Relaxed surfaces of IrSiTe3 (P-31m)

Miller indices refer to the conventional cell with roughly a = 6.6 Å, c = 6.8 Å. A slab's termination, or an adsorbate's site, needn't be the most stable one. Unless it was free, the lattice is the bulk crystal's, which may come from another functional.

A (0001) slab (4 Ir, 4 Si and 12 Te atoms), relaxed in r2SCAN+rVV10:
20
Lattice="6.7756 0 0 -3.3878 5.8679 0 0 0 24.4695" pbc="T T F"
Te 4.261 0 7.157
Te 1.257 2.178 7.157
Te -2.13 3.69 7.157
Si 0 0 7.624
Ir 3.388 1.956 8.769
Ir 0 3.912 8.769
Si 0 0 9.885
Te 2.503 0 10.37
Te -1.251 2.168 10.37
Te 2.136 3.7 10.37
Te 4.273 0 14.099
Te 1.251 2.168 14.099
Te -2.136 3.7 14.099
Si 0 0 14.584
Ir 3.388 1.956 15.701
Ir 0 3.912 15.701
Si 0 0 16.846
Te 2.515 0 17.312
Te -1.257 2.178 17.312
Te 2.13 3.69 17.312
